Relaxed structures from a DFT study of Cl at the coincidence interface of Ru(0001) with Si-terminated 3C-SiC(111)

They can include metastable forms and reference structures, such as a clean host or a free molecule. Learned potentials proposed many of the starting structures, and made any amorphous part.

A slab (C36ClRu84Si36, net moment 7.7 μB), relaxed in r2SCAN with the first 30 atoms held:
157
Lattice="8.1126 4.6838 0 -8.1126 4.6838 0 0 0 35.72" pbc="T T F"
Si 0.049 0.054 14.022
Si -2.673 1.611 14.022
Si 2.736 1.611 14.022
Si -5.365 3.158 14.022
Si 0.044 3.159 14.022
Si 5.453 3.158 14.022
Si -2.655 4.737 14.022
Si 2.754 4.737 14.022
Si 0.032 6.295 14.022
C 0.943 1.608 14.496
C -1.761 6.291 14.496
C 3.647 6.291 14.496
C -1.761 3.169 14.671
C 3.648 3.169 14.671
C -4.466 4.73 14.707
C 0.943 4.73 14.707
C 6.351 4.73 14.707
C 0.943 7.853 14.671
Ru -1.768 1.61 16.535
Ru -5.817 3.943 16.535
Ru -0.408 3.943 16.535
Ru 5 3.943 16.535
Ru -3.108 3.953 16.535
Ru 2.301 3.953 16.535
Ru -4.472 6.295 16.535
Ru 0.937 6.294 16.535
Ru -0.404 8.637 16.535
Ru 0.943 1.608 16.589
Ru -1.761 6.291 16.589
Ru 3.647 6.291 16.589
Cl 0.047 6.289 4.423
Si 0.041 0.047 6.496
Si -2.661 1.607 6.496
Si 2.747 1.607 6.496
Si -5.366 3.171 6.497
Si 0.041 3.168 6.497
Si 5.448 3.17 6.496
Si -2.665 4.729 6.496
Si 2.746 4.728 6.497
Si 0.042 6.291 6.497
C 0.944 1.607 7.089
C -1.761 3.168 7.091
C 3.647 3.168 7.095
C -4.466 4.731 7.096
C 0.937 4.741 7.089
C 6.351 4.73 7.092
C -1.748 6.291 7.083
C 3.648 6.291 7.085
C 0.937 7.841 7.088
Si 0.943 1.608 8.992
Si -1.761 3.169 8.998
Si 3.647 3.169 8.999
Si -4.465 4.73 9
Si 0.943 4.73 8.997
Si 6.351 4.73 8.999
Si -1.761 6.291 8.99
Si 3.647 6.291 8.992
Si 0.943 7.852 8.996
C -0.856 1.608 9.605
C -3.565 3.165 9.605
C 1.842 3.166 9.604
C -6.271 4.732 9.604
C -0.862 4.733 9.606
C 4.546 4.733 9.605
C -3.558 6.292 9.604
C 1.849 6.292 9.606
C -0.861 7.849 9.606
Si -0.856 1.608 11.506
Si -3.565 3.165 11.506
Si 1.843 3.166 11.505
Si -6.271 4.733 11.505
Si -0.862 4.733 11.506
Si 4.547 4.733 11.506
Si -3.56 6.292 11.505
Si 1.848 6.292 11.506
Si -0.861 7.849 11.506
C 0.032 0.034 12.114
C -2.647 1.605 12.114
C 2.761 1.605 12.112
C -5.373 3.183 12.114
C 0.036 3.183 12.114
C 5.444 3.183 12.114
C -2.672 4.718 12.114
C 2.736 4.718 12.114
C 0.057 6.289 12.114
Ru -3.105 2.395 18.617
Ru -0.421 2.392 18.618
Ru 2.303 2.395 18.617
Ru -7.169 4.718 18.618
Ru -4.467 4.73 18.62
Ru -1.76 4.718 18.618
Ru 0.942 4.73 18.62
Ru 3.648 4.718 18.618
Ru 6.35 4.73 18.62
Ru -3.125 7.076 18.618
Ru -0.401 7.079 18.617
Ru 2.283 7.076 18.617
Ru -1.764 1.606 20.745
Ru -5.822 3.947 20.746
Ru -3.117 3.947 20.745
Ru -0.414 3.947 20.746
Ru 2.292 3.947 20.745
Ru 4.995 3.947 20.746
Ru -4.468 6.289 20.745
Ru 0.94 6.289 20.745
Ru -0.413 8.631 20.745
Ru 0.939 1.605 20.759
Ru -1.765 6.289 20.759
Ru 3.643 6.289 20.759
Ru -3.116 2.386 22.889
Ru -0.418 2.386 22.89
Ru 2.292 2.386 22.889
Ru -7.176 4.723 22.89
Ru -4.471 4.727 22.895
Ru -1.767 4.723 22.89
Ru 0.937 4.726 22.895
Ru 3.641 4.723 22.89
Ru 6.345 4.726 22.895
Ru -3.122 7.07 22.89
Ru -0.412 7.07 22.889
Ru 2.287 7.07 22.89
Ru -1.768 1.604 25.027
Ru 0.936 1.603 25.026
Ru -5.824 3.945 25.027
Ru -3.119 3.945 25.027
Ru -0.416 3.945 25.027
Ru 2.29 3.945 25.027
Ru 4.992 3.945 25.027
Ru -4.472 6.288 25.027
Ru -1.768 6.287 25.026
Ru 0.936 6.288 25.027
Ru 3.64 6.287 25.026
Ru -0.415 8.629 25.027
Ru -3.119 2.384 27.162
Ru -0.414 2.385 27.163
Ru 2.289 2.384 27.162
Ru -7.175 4.727 27.163
Ru -4.47 4.727 27.165
Ru -1.767 4.727 27.163
Ru 0.938 4.727 27.165
Ru 3.642 4.727 27.163
Ru 6.346 4.727 27.165
Ru -3.118 7.069 27.163
Ru -0.415 7.068 27.162
Ru 2.29 7.069 27.163
Ru -1.766 1.605 29.208
Ru 0.937 1.604 29.211
Ru -5.824 3.946 29.208
Ru -3.118 3.945 29.208
Ru -0.415 3.946 29.208
Ru 2.29 3.945 29.208
Ru 4.993 3.946 29.208
Ru -4.47 6.289 29.208
Ru -1.767 6.288 29.211
Ru 0.938 6.289 29.208
Ru 3.641 6.288 29.211
Ru -0.414 8.629 29.208

A slab (C36ClRu84Si36, net moment 8.7 μB), relaxed in r2SCAN with the first 30 atoms held:
157
Lattice="8.1126 4.6838 0 -8.1126 4.6838 0 0 0 35.72" pbc="T T F"
Si 0.049 0.054 14.022
Si -2.673 1.611 14.022
Si 2.736 1.611 14.022
Si -5.365 3.158 14.022
Si 0.044 3.159 14.022
Si 5.453 3.158 14.022
Si -2.655 4.737 14.022
Si 2.754 4.737 14.022
Si 0.032 6.295 14.022
C 0.943 1.608 14.496
C -1.761 6.291 14.496
C 3.647 6.291 14.496
C -1.761 3.169 14.671
C 3.648 3.169 14.671
C -4.466 4.73 14.707
C 0.943 4.73 14.707
C 6.351 4.73 14.707
C 0.943 7.853 14.671
Ru -1.768 1.61 16.535
Ru -5.817 3.943 16.535
Ru -0.408 3.943 16.535
Ru 5 3.943 16.535
Ru -3.108 3.953 16.535
Ru 2.301 3.953 16.535
Ru -4.472 6.295 16.535
Ru 0.937 6.294 16.535
Ru -0.404 8.637 16.535
Ru 0.943 1.608 16.589
Ru -1.761 6.291 16.589
Ru 3.647 6.291 16.589
Si 0.041 0.046 6.497
Si -2.661 1.608 6.497
Si 2.747 1.608 6.497
Si -5.367 3.17 6.497
Si 0.041 3.17 6.497
Si 5.45 3.17 6.497
Si -2.663 4.729 6.497
Si 2.745 4.729 6.497
Si 0.043 6.292 6.497
C 0.943 1.608 7.087
C -1.761 3.169 7.093
C 3.647 3.169 7.093
C -4.465 4.73 7.094
C 0.943 4.73 7.094
C 6.351 4.73 7.094
C -1.761 6.292 7.087
C 3.647 6.292 7.087
C 0.943 7.853 7.093
Si 0.943 1.608 8.992
Si -1.761 3.169 8.998
Si 3.647 3.169 8.998
Si -4.465 4.73 8.999
Si 0.943 4.73 8.999
Si 6.351 4.73 8.999
Si -1.761 6.292 8.992
Si 3.647 6.292 8.992
Si 0.943 7.853 8.998
C -0.856 1.608 9.606
C -3.565 3.165 9.606
C 1.843 3.165 9.606
C -6.271 4.734 9.606
C -0.862 4.734 9.606
C 4.546 4.734 9.606
C -3.56 6.292 9.606
C 1.848 6.292 9.606
C -0.861 7.849 9.606
Si -0.856 1.608 11.506
Si -3.565 3.166 11.506
Si 1.843 3.166 11.506
Si -6.27 4.733 11.506
Si -0.862 4.733 11.506
Si 4.547 4.733 11.506
Si -3.56 6.292 11.506
Si 1.848 6.292 11.506
Si -0.861 7.85 11.506
C 0.032 0.034 12.114
C -2.647 1.605 12.114
C 2.762 1.606 12.114
C -5.373 3.184 12.114
C 0.036 3.184 12.114
C 5.444 3.183 12.114
C -2.672 4.718 12.114
C 2.736 4.718 12.114
C 0.057 6.289 12.114
Ru -3.105 2.395 18.617
Ru -0.421 2.392 18.618
Ru 2.303 2.395 18.617
Ru -7.169 4.718 18.618
Ru -4.467 4.73 18.619
Ru -1.76 4.717 18.617
Ru 0.942 4.73 18.621
Ru 3.648 4.718 18.618
Ru 6.35 4.73 18.621
Ru -3.125 7.076 18.617
Ru -0.401 7.079 18.617
Ru 2.283 7.076 18.618
Ru -1.763 1.606 20.746
Ru -5.822 3.947 20.747
Ru -3.116 3.949 20.745
Ru -0.412 3.947 20.747
Ru 2.292 3.948 20.745
Ru 4.996 3.948 20.747
Ru -4.467 6.289 20.745
Ru 0.941 6.29 20.745
Ru -0.412 8.632 20.745
Ru 0.939 1.605 20.759
Ru -1.766 6.289 20.759
Ru 3.643 6.289 20.759
Ru -3.115 2.389 22.889
Ru -0.417 2.388 22.889
Ru 2.295 2.386 22.889
Ru -7.174 4.724 22.889
Ru -4.468 4.729 22.896
Ru -1.768 4.725 22.89
Ru 0.938 4.727 22.895
Ru 3.642 4.724 22.889
Ru 6.346 4.727 22.895
Ru -3.121 7.069 22.89
Ru -0.412 7.07 22.888
Ru 2.288 7.072 22.889
Ru -1.767 1.608 25.022
Ru 0.941 1.604 25.02
Ru -5.822 3.947 25.029
Ru -3.118 3.945 25.034
Ru -0.416 3.947 25.029
Ru 2.292 3.944 25.021
Ru 4.994 3.944 25.029
Ru -4.472 6.29 25.034
Ru -1.766 6.289 25.034
Ru 0.935 6.289 25.021
Ru 3.643 6.291 25.02
Ru -0.415 8.628 25.021
Ru -3.118 2.378 27.165
Ru -0.412 2.383 27.163
Ru 2.284 2.388 27.165
Ru -7.177 4.727 27.163
Ru -4.476 4.724 27.165
Ru -1.76 4.723 27.162
Ru 0.942 4.728 27.166
Ru 3.641 4.73 27.163
Ru 6.349 4.73 27.166
Ru -3.118 7.077 27.162
Ru -0.408 7.073 27.165
Ru 2.289 7.067 27.163
Ru -1.749 1.592 29.207
Ru 0.916 1.597 29.21
Ru -5.854 3.928 29.2
Ru -3.117 3.949 29.22
Ru -0.382 3.929 29.2
Ru 2.288 3.966 29.207
Ru 4.995 3.984 29.2
Ru -4.467 6.288 29.22
Ru -1.769 6.287 29.222
Ru 0.958 6.282 29.208
Ru 3.625 6.274 29.21
Ru -0.41 8.65 29.208
Cl -3.124 5.505 31.159

A slab (C36ClRu83Si36, net moment 7.7 μB), relaxed in r2SCAN with the first 30 atoms held:
156
Lattice="8.1126 4.6838 0 -8.1126 4.6838 0 0 0 35.72" pbc="T T F"
Si 0.049 0.054 14.022
Si -2.673 1.611 14.022
Si 2.736 1.611 14.022
Si -5.365 3.158 14.022
Si 0.044 3.159 14.022
Si 5.453 3.158 14.022
Si -2.655 4.737 14.022
Si 2.754 4.737 14.022
Si 0.032 6.295 14.022
C 0.943 1.608 14.496
C -1.761 6.291 14.496
C 3.647 6.291 14.496
C -1.761 3.169 14.671
C 3.648 3.169 14.671
C -4.466 4.73 14.707
C 0.943 4.73 14.707
C 6.351 4.73 14.707
C 0.943 7.853 14.671
Ru -1.768 1.61 16.535
Ru -5.817 3.943 16.535
Ru -0.408 3.943 16.535
Ru 5 3.943 16.535
Ru -3.108 3.953 16.535
Ru 2.301 3.953 16.535
Ru -4.472 6.295 16.535
Ru 0.937 6.294 16.535
Ru -0.404 8.637 16.535
Ru 0.943 1.608 16.589
Ru -1.761 6.291 16.589
Ru 3.647 6.291 16.589
Cl 0.038 3.177 4.424
Si 0.041 0.044 6.497
Si -2.663 1.607 6.497
Si 2.748 1.607 6.497
Si -5.367 3.17 6.497
Si 0.041 3.17 6.497
Si 5.45 3.17 6.496
Si -2.665 4.73 6.497
Si 2.747 4.73 6.497
Si 0.043 6.293 6.497
C 0.937 1.619 7.083
C -1.748 3.169 7.088
C 3.648 3.169 7.092
C -4.466 4.729 7.097
C 0.937 4.719 7.089
C 6.351 4.73 7.093
C -1.761 6.292 7.086
C 3.647 6.293 7.09
C 0.944 7.853 7.096
Si 0.943 1.608 8.99
Si -1.761 3.169 8.996
Si 3.647 3.169 8.998
Si -4.465 4.73 9
Si 0.943 4.73 8.997
Si 6.352 4.73 8.999
Si -1.761 6.292 8.992
Si 3.647 6.291 8.993
Si 0.943 7.853 8.999
C -0.856 1.608 9.606
C -3.564 3.165 9.604
C 1.843 3.165 9.606
C -6.271 4.735 9.604
C -0.862 4.734 9.606
C 4.546 4.733 9.605
C -3.56 6.292 9.605
C 1.848 6.291 9.604
C -0.861 7.849 9.605
Si -0.856 1.608 11.506
Si -3.565 3.165 11.505
Si 1.843 3.166 11.506
Si -6.27 4.734 11.505
Si -0.862 4.733 11.506
Si 4.547 4.733 11.506
Si -3.56 6.292 11.506
Si 1.848 6.291 11.505
Si -0.861 7.85 11.506
C 0.032 0.034 12.114
C -2.647 1.605 12.114
C 2.761 1.605 12.114
C -5.372 3.183 12.112
C 0.036 3.184 12.114
C 5.444 3.183 12.114
C -2.672 4.718 12.114
C 2.736 4.718 12.114
C 0.057 6.289 12.114
Ru -3.104 2.396 18.617
Ru -0.42 2.393 18.614
Ru 2.304 2.397 18.618
Ru -7.167 4.718 18.619
Ru -4.466 4.731 18.621
Ru -1.758 4.718 18.614
Ru 0.941 4.729 18.617
Ru 3.649 4.719 18.618
Ru 6.351 4.73 18.621
Ru -3.124 7.076 18.618
Ru -0.399 7.079 18.618
Ru 2.285 7.076 18.618
Ru -1.76 1.609 20.743
Ru -5.819 3.949 20.743
Ru -3.112 3.949 20.742
Ru 4.998 3.949 20.743
Ru 2.294 3.95 20.743
Ru -4.466 6.293 20.748
Ru 0.944 6.291 20.743
Ru -0.409 8.632 20.748
Ru 0.942 1.608 20.757
Ru -0.411 3.949 20.759
Ru -1.761 6.29 20.757
Ru 3.648 6.292 20.762
Ru -3.111 2.389 22.902
Ru -0.414 2.389 22.888
Ru 2.296 2.389 22.902
Ru -7.171 4.725 22.887
Ru -4.47 4.728 22.892
Ru -1.764 4.726 22.887
Ru 0.94 4.728 22.892
Ru 3.647 4.725 22.887
Ru 6.347 4.727 22.892
Ru -3.118 7.074 22.887
Ru -0.408 7.072 22.903
Ru 2.291 7.074 22.887
Ru -1.752 1.61 25.024
Ru 0.93 1.609 25.023
Ru -5.819 3.948 25.018
Ru -0.412 3.947 25.031
Ru 4.997 3.948 25.018
Ru -3.106 3.956 25.024
Ru 2.285 3.957 25.025
Ru -4.468 6.291 25.03
Ru -1.766 6.279 25.023
Ru 0.945 6.279 25.024
Ru 3.647 6.291 25.029
Ru -0.411 8.631 25.03
Ru -3.098 2.396 27.152
Ru -0.41 2.429 27.171
Ru 2.28 2.396 27.152
Ru -7.169 4.72 27.157
Ru -4.475 4.734 27.16
Ru -1.726 4.709 27.171
Ru 0.906 4.709 27.174
Ru 3.657 4.734 27.156
Ru 6.35 4.72 27.16
Ru -3.121 7.078 27.157
Ru -0.409 7.055 27.152
Ru 2.304 7.078 27.156
Ru -1.763 1.564 29.184
Ru 0.942 1.567 29.186
Ru -5.819 3.95 29.195
Ru 4.998 3.948 29.195
Ru -3.152 3.969 29.184
Ru 2.331 3.969 29.184
Ru -4.477 6.298 29.204
Ru -1.798 6.311 29.186
Ru 0.979 6.312 29.183
Ru 3.658 6.297 29.207
Ru -0.41 8.618 29.204

A slab (C36ClRu84Si36, net moment 8.7 μB), relaxed in r2SCAN with the first 30 atoms held:
157
Lattice="8.1126 4.6838 0 -8.1126 4.6838 0 0 0 35.72" pbc="T T F"
Si 0.049 0.054 14.022
Si -2.673 1.611 14.022
Si 2.736 1.611 14.022
Si -5.365 3.158 14.022
Si 0.044 3.159 14.022
Si 5.453 3.158 14.022
Si -2.655 4.737 14.022
Si 2.754 4.737 14.022
Si 0.032 6.295 14.022
C 0.943 1.608 14.496
C -1.761 6.291 14.496
C 3.647 6.291 14.496
C -1.761 3.169 14.671
C 3.648 3.169 14.671
C -4.466 4.73 14.707
C 0.943 4.73 14.707
C 6.351 4.73 14.707
C 0.943 7.853 14.671
Ru -1.768 1.61 16.535
Ru -5.817 3.943 16.535
Ru -0.408 3.943 16.535
Ru 5 3.943 16.535
Ru -3.108 3.953 16.535
Ru 2.301 3.953 16.535
Ru -4.472 6.295 16.535
Ru 0.937 6.294 16.535
Ru -0.404 8.637 16.535
Ru 0.943 1.608 16.589
Ru -1.761 6.291 16.589
Ru 3.647 6.291 16.589
Si 0.041 0.045 6.496
Si -2.661 1.607 6.496
Si 2.747 1.607 6.496
Si -5.367 3.17 6.496
Si 0.041 3.17 6.496
Si 5.45 3.17 6.496
Si -2.663 4.729 6.496
Si 2.745 4.729 6.496
Si 0.043 6.291 6.496
C 0.943 1.608 7.087
C -1.761 3.169 7.092
C 3.647 3.169 7.093
C -4.465 4.73 7.093
C 0.943 4.73 7.093
C 6.352 4.73 7.093
C -1.761 6.291 7.087
C 3.647 6.291 7.087
C 0.943 7.853 7.092
Si 0.943 1.608 8.992
Si -1.761 3.169 8.998
Si 3.647 3.169 8.998
Si -4.465 4.73 8.999
Si 0.943 4.73 8.999
Si 6.352 4.73 8.999
Si -1.761 6.291 8.992
Si 3.647 6.291 8.992
Si 0.943 7.853 8.998
C -0.856 1.608 9.605
C -3.565 3.165 9.605
C 1.843 3.165 9.605
C -6.27 4.733 9.606
C -0.862 4.733 9.605
C 4.546 4.733 9.606
C -3.56 6.292 9.605
C 1.849 6.292 9.605
C -0.861 7.849 9.605
Si -0.856 1.608 11.506
Si -3.565 3.166 11.506
Si 1.843 3.166 11.506
Si -6.27 4.733 11.506
Si -0.862 4.733 11.506
Si 4.547 4.733 11.506
Si -3.56 6.292 11.506
Si 1.848 6.292 11.506
Si -0.861 7.849 11.505
C 0.032 0.034 12.114
C -2.647 1.605 12.114
C 2.762 1.605 12.114
C -5.372 3.183 12.114
C 0.036 3.184 12.114
C 5.444 3.183 12.114
C -2.672 4.718 12.114
C 2.736 4.718 12.114
C 0.057 6.289 12.114
Ru -3.104 2.396 18.617
Ru -0.419 2.393 18.618
Ru 2.304 2.396 18.618
Ru -7.167 4.719 18.619
Ru -4.465 4.731 18.62
Ru -1.758 4.718 18.615
Ru 0.943 4.731 18.62
Ru 3.65 4.719 18.619
Ru 6.352 4.73 18.621
Ru -3.124 7.077 18.618
Ru -0.399 7.08 18.617
Ru 2.285 7.077 18.618
Ru -1.76 1.607 20.745
Ru -5.818 3.949 20.747
Ru -3.113 3.95 20.746
Ru -0.41 3.95 20.747
Ru 2.296 3.949 20.746
Ru 4.999 3.95 20.747
Ru -4.466 6.293 20.744
Ru 0.945 6.292 20.744
Ru -0.409 8.634 20.746
Ru 0.943 1.608 20.76
Ru -1.761 6.291 20.759
Ru 3.646 6.292 20.76
Ru -3.111 2.39 22.89
Ru -0.412 2.391 22.89
Ru 2.298 2.389 22.888
Ru -7.171 4.727 22.888
Ru -4.465 4.729 22.896
Ru -1.762 4.727 22.884
Ru 0.941 4.729 22.896
Ru 3.646 4.726 22.888
Ru 6.351 4.73 22.894
Ru -3.115 7.073 22.891
Ru -0.408 7.073 22.89
Ru 2.292 7.074 22.889
Ru -1.761 1.609 25.022
Ru 0.94 1.611 25.026
Ru -5.813 3.95 25.027
Ru -3.113 3.949 25.03
Ru -0.41 3.949 25.031
Ru 2.291 3.95 25.026
Ru 5 3.945 25.028
Ru -4.465 6.292 25.022
Ru -1.762 6.29 25.03
Ru 0.942 6.292 25.022
Ru 3.65 6.295 25.026
Ru -0.41 8.628 25.027
Ru -1.761 4.73 27.146
Ru -3.117 2.388 27.168
Ru -0.404 2.389 27.168
Ru 2.299 2.387 27.161
Ru -7.169 4.731 27.162
Ru -4.466 4.726 27.169
Ru 0.946 4.727 27.169
Ru 3.648 4.731 27.161
Ru 6.353 4.734 27.164
Ru -3.11 7.077 27.167
Ru -0.41 7.076 27.167
Ru 2.293 7.071 27.161
Ru -1.76 1.563 29.2
Ru 0.946 1.593 29.207
Ru -3.123 3.944 29.229
Ru -0.399 3.945 29.228
Ru -5.831 3.954 29.205
Ru 2.31 3.954 29.205
Ru 4.989 3.959 29.205
Ru -4.504 6.315 29.2
Ru -1.761 6.304 29.231
Ru 0.984 6.316 29.2
Ru 3.644 6.277 29.207
Ru -0.397 8.642 29.205
Cl -1.757 4.728 31.14
